Relaxed structures: F-43m CdS(100) on Cmc21 Cs2Se3(010)

4 cells of CdS(100) on 1 of Cs2Se3(010), with [01-1] along [100]; the film is strained by −1.5% and −4.0% in the plane and +4.1% along its normal. The learned potential PET-MAD placed the film on the substrate, for up to three pairs of terminations. DFT then relaxed up to 6 Å on each side of the interface, with the rest of the substrate held and the rest of the film rigid, and the same atoms of each slab alone.

The interface (32 Cd, 16 Cs, 32 S and 24 Se atoms), relaxed in r2SCAN+rVV10:
104
Lattice="7.9551 0 0 0 8.1684 0 0 0 60.48" pbc="T T F"
Cs 7.951 8.022 7.585
Cs 3.972 2.495 7.665
Se 2.09 5.371 8.515
Se 5.864 5.358 8.523
Se 3.981 6.748 8.959
Se 7.949 2.671 9.861
Se 6.048 1.302 10.35
Se 1.896 1.301 10.354
Cs 0.003 6.379 11.266
Cs 3.975 4.153 11.47
Cs 3.978 0.026 13.191
Cs 0 2.303 13.436
Se 1.877 5.374 14.247
Se 6.078 5.374 14.247
Se 0 6.747 14.772
Se 3.978 2.663 15.637
Se 2.101 1.29 16.162
Se 5.854 1.29 16.162
Cs 3.978 6.387 16.973
Cs 0 4.11 17.218
Cs 0 0.026 18.934
Cs 3.978 2.303 19.179
Se 2.101 5.374 19.99
Se 5.854 5.374 19.99
Se 3.978 6.747 20.515
Se 0 2.663 21.38
Se 1.877 1.29 21.905
Se 6.078 1.29 21.905
Cs 0 6.387 22.716
Cs 3.978 4.11 22.961
Cs 4.008 0.04 24.746
Cs 0.025 2.255 24.954
Se 1.897 5.341 25.635
Se 6.056 5.319 25.709
Se -0.001 6.667 26.191
Se 4.567 2.457 27.454
Se 6.156 0.681 27.704
Se 2.374 1.598 27.785
Cs 3.677 6.416 28.555
Cs 7.749 3.975 28.657
Cd 6.543 8.045 30.341
Cd 2.762 2.51 30.386
S 2.507 4.806 31.132
S 6.483 5.729 31.102
S 3.054 0.4 31.485
S 6.982 1.936 31.494
Cd 0.495 5.158 32.702
Cd 4.493 5.357 32.687
Cd 0.977 1.066 32.914
Cd 4.955 1.265 32.977
S 0.811 3.197 34.317
S 4.769 3.375 34.305
S 0.792 7.15 34.296
S 4.791 7.291 34.332
Cd 2.793 3.21 35.863
Cd 6.771 3.21 35.863
Cd 2.793 7.294 35.863
Cd 6.771 7.294 35.863
S 2.793 1.167 37.356
S 6.77 1.167 37.356
S 2.793 5.252 37.356
S 6.77 5.252 37.356
Cd 0.804 1.167 38.916
Cd 4.782 1.167 38.916
Cd 0.804 5.252 38.916
Cd 4.782 5.252 38.916
S 0.804 3.209 40.408
S 4.782 3.209 40.408
S 0.804 7.294 40.408
S 4.782 7.294 40.408
Cd 2.793 3.21 41.968
Cd 6.771 3.21 41.968
Cd 2.793 7.294 41.968
Cd 6.771 7.294 41.968
S 2.793 1.167 43.46
S 6.77 1.167 43.46
S 2.793 5.252 43.46
S 6.77 5.252 43.46
Cd 0.804 1.167 45.02
Cd 4.782 1.167 45.02
Cd 0.804 5.252 45.02
Cd 4.782 5.252 45.02
S 0.804 3.209 46.512
S 4.782 3.209 46.512
S 0.804 7.294 46.512
S 4.782 7.294 46.512
Cd 2.793 3.21 48.072
Cd 6.771 3.21 48.072
Cd 2.793 7.294 48.072
Cd 6.771 7.294 48.072
S 2.792 1.155 49.551
S 6.769 1.18 49.552
S 6.77 5.239 49.551
S 2.791 5.265 49.552
Cd 0.804 1.167 51.119
Cd 4.781 1.164 51.122
Cd 0.803 5.249 51.122
Cd 4.782 5.251 51.119
S 1.127 3.208 52.646
S 4.463 3.209 52.643
S 0.485 7.293 52.643
S 5.105 7.292 52.646
Cd 6.772 3.202 52.908
Cd 2.795 7.286 52.908

The strained slab of F-43m CdS(100) alone (32 Cd and 32 S atoms), relaxed in r2SCAN+rVV10:
64
Lattice="7.9551 0 0 0 8.1684 0 0 0 35.84" pbc="T T F"
Cd 2.79 3.216 6.966
Cd 6.768 7.3 6.965
S 2.794 0.891 7.191
S 6.768 1.454 7.2
S 6.77 4.975 7.191
S 2.789 5.538 7.2
Cd 0.807 1.162 8.773
Cd 4.777 1.162 8.778
Cd 0.799 5.246 8.778
Cd 4.783 5.246 8.773
S 0.816 3.203 10.284
S 4.77 3.206 10.284
S 0.792 7.29 10.284
S 4.793 7.288 10.284
Cd 2.794 3.197 11.83
Cd 6.771 3.197 11.83
Cd 2.794 7.282 11.83
Cd 6.771 7.282 11.83
S 2.794 1.155 13.322
S 6.771 1.155 13.322
S 2.794 5.239 13.322
S 6.771 5.239 13.322
Cd 0.805 1.155 14.882
Cd 4.783 1.155 14.882
Cd 0.805 5.24 14.882
Cd 4.783 5.24 14.882
S 0.805 3.197 16.374
S 4.782 3.197 16.374
S 0.805 7.282 16.374
S 4.782 7.282 16.374
Cd 2.794 3.197 17.934
Cd 6.771 3.197 17.934
Cd 2.794 7.282 17.934
Cd 6.771 7.282 17.934
S 2.794 1.155 19.427
S 6.771 1.155 19.427
S 2.794 5.239 19.427
S 6.771 5.239 19.427
Cd 0.805 1.155 20.987
Cd 4.783 1.155 20.987
Cd 0.805 5.24 20.987
Cd 4.783 5.24 20.987
S 0.805 3.197 22.479
S 4.782 3.197 22.479
S 0.805 7.282 22.479
S 4.782 7.282 22.479
Cd 2.794 3.197 24.039
Cd 6.771 3.197 24.039
Cd 2.794 7.282 24.039
Cd 6.771 7.282 24.039
S 2.793 1.143 25.518
S 6.77 1.168 25.518
S 6.771 5.227 25.518
S 2.792 5.252 25.518
Cd 0.805 1.155 27.086
Cd 4.781 1.152 27.089
Cd 0.804 5.237 27.089
Cd 4.783 5.239 27.086
S 1.128 3.195 28.613
S 4.464 3.197 28.61
S 0.486 7.281 28.61
S 5.105 7.28 28.613
Cd 6.773 3.19 28.875
Cd 2.796 7.274 28.875

The interface (32 Cd, 16 Cs, 32 S and 24 Se atoms), relaxed in r2SCAN+rVV10:
104
Lattice="7.9551 0 0 0 8.1684 0 0 0 61.44" pbc="T T F"
Cs 7.951 8.022 6.836
Cs 3.972 2.495 6.917
Se 2.09 5.371 7.767
Se 5.864 5.358 7.774
Se 3.981 6.748 8.211
Se 7.949 2.671 9.113
Se 1.896 1.301 9.605
Se 6.048 1.302 9.601
Cs 0.003 6.379 10.518
Cs 3.975 4.153 10.721
Cs 3.978 0.026 12.442
Cs 0 2.303 12.688
Se 1.877 5.374 13.498
Se 6.078 5.374 13.498
Se 0 6.747 14.024
Se 3.978 2.663 14.888
Se 2.101 1.29 15.414
Se 5.854 1.29 15.414
Cs 3.978 6.387 16.224
Cs 0 4.11 16.47
Cs 0 0.026 18.185
Cs 3.978 2.303 18.431
Se 2.101 5.374 19.241
Se 5.854 5.374 19.241
Se 3.978 6.747 19.767
Se 0 2.663 20.631
Se 1.877 1.29 21.157
Se 6.078 1.29 21.157
Cs 0 6.387 21.967
Cs 3.978 4.11 22.213
Cs 3.959 0.026 23.918
Cs 0.038 2.311 24.182
Se 1.859 5.414 25.008
Se 6.041 5.398 24.989
Se 7.918 6.781 25.494
Se 4.015 2.618 26.372
Se 5.859 1.239 26.861
Se 2.128 1.387 27.035
Cs 3.897 6.489 27.751
Cs 7.839 4.112 27.857
S 0.654 7.271 29.769
S 4.7 3.694 29.871
Cd 7 7.136 31.549
Cd 2.16 7.936 31.513
Cd 3.047 3.86 31.605
Cd 6.163 3.111 31.671
S 6.622 1.096 33.015
S 2.633 1.705 32.987
S 2.594 5.832 33.047
S 6.579 5.23 33.096
Cd 0.65 1.437 34.593
Cd 4.614 1.399 34.588
Cd 0.632 5.494 34.61
Cd 4.569 5.525 34.607
S 0.631 3.464 36.083
S 4.609 3.464 36.083
S 0.631 7.548 36.083
S 4.609 7.548 36.083
Cd 2.62 3.464 37.643
Cd 6.598 3.464 37.643
Cd 2.62 7.548 37.643
Cd 6.598 7.548 37.643
S 2.62 1.422 39.135
S 6.598 1.422 39.135
S 2.62 5.506 39.135
S 6.598 5.506 39.135
Cd 0.631 1.422 40.695
Cd 4.609 1.422 40.695
Cd 0.631 5.506 40.695
Cd 4.609 5.506 40.695
S 0.631 3.464 42.187
S 4.609 3.464 42.187
S 0.631 7.548 42.187
S 4.609 7.548 42.187
Cd 2.62 3.464 43.747
Cd 6.598 3.464 43.747
Cd 2.62 7.548 43.747
Cd 6.598 7.548 43.747
S 2.62 1.422 45.239
S 6.598 1.422 45.239
S 2.62 5.506 45.239
S 6.598 5.506 45.239
Cd 0.631 1.422 46.799
Cd 4.609 1.422 46.799
Cd 0.631 5.506 46.799
Cd 4.609 5.506 46.799
S 0.631 3.464 48.292
S 4.609 3.464 48.292
S 0.631 7.548 48.292
S 4.609 7.548 48.292
Cd 2.638 3.464 49.843
Cd 6.579 3.467 49.846
Cd 6.615 7.548 49.843
Cd 2.601 7.552 49.846
S 2.636 1.427 51.344
S 6.607 1.419 51.34
S 2.63 5.504 51.34
S 6.613 5.511 51.344
Cd 0.653 1.868 52.843
Cd 4.63 5.952 52.843
Cd 4.636 0.964 52.854
Cd 0.659 5.048 52.854
S 0.545 3.452 54.612
S 4.523 7.537 54.612

The strained slab of F-43m CdS(100) alone (32 Cd and 32 S atoms), relaxed in r2SCAN+rVV10:
64
Lattice="7.9551 0 0 0 8.1684 0 0 0 38.4" pbc="T T F"
S 3.824 3.36 6.898
S 1.374 7.444 6.897
Cd 2.536 1.252 7.848
Cd 2.665 5.34 7.849
Cd 5.513 3.278 8.711
Cd 7.64 7.363 8.711
S 6.588 1.251 9.813
S 6.576 5.332 9.813
S 2.617 2.235 10.097
S 2.595 6.32 10.099
Cd 4.52 1.34 11.449
Cd 0.691 5.424 11.448
Cd 0.668 1.416 11.456
Cd 4.544 5.5 11.456
S 0.618 3.466 12.96
S 4.595 3.466 12.96
S 0.618 7.55 12.96
S 4.595 7.55 12.96
Cd 2.607 3.466 14.52
Cd 6.584 3.466 14.52
Cd 2.607 7.55 14.52
Cd 6.584 7.55 14.52
S 2.606 1.424 16.013
S 6.584 1.424 16.013
S 2.606 5.508 16.013
S 6.584 5.508 16.013
Cd 0.618 1.424 17.573
Cd 4.595 1.424 17.573
Cd 0.618 5.508 17.573
Cd 4.595 5.508 17.573
S 0.618 3.466 19.065
S 4.595 3.466 19.065
S 0.618 7.55 19.065
S 4.595 7.55 19.065
Cd 2.607 3.466 20.625
Cd 6.584 3.466 20.625
Cd 2.607 7.55 20.625
Cd 6.584 7.55 20.625
S 2.606 1.424 22.117
S 6.584 1.424 22.117
S 2.606 5.508 22.117
S 6.584 5.508 22.117
Cd 0.618 1.424 23.677
Cd 4.595 1.424 23.677
Cd 0.618 5.508 23.677
Cd 4.595 5.508 23.677
S 0.618 3.466 25.169
S 4.595 3.466 25.169
S 0.618 7.55 25.169
S 4.595 7.55 25.169
Cd 2.624 3.466 26.721
Cd 6.565 3.47 26.723
Cd 2.588 7.554 26.723
Cd 6.601 7.55 26.721
S 2.622 1.429 28.222
S 6.594 1.422 28.218
S 2.616 5.506 28.218
S 6.599 5.513 28.222
Cd 4.623 0.966 29.731
Cd 0.639 1.87 29.72
Cd 0.645 5.05 29.731
Cd 4.617 5.955 29.72
S 0.532 3.455 31.489
S 4.509 7.539 31.489
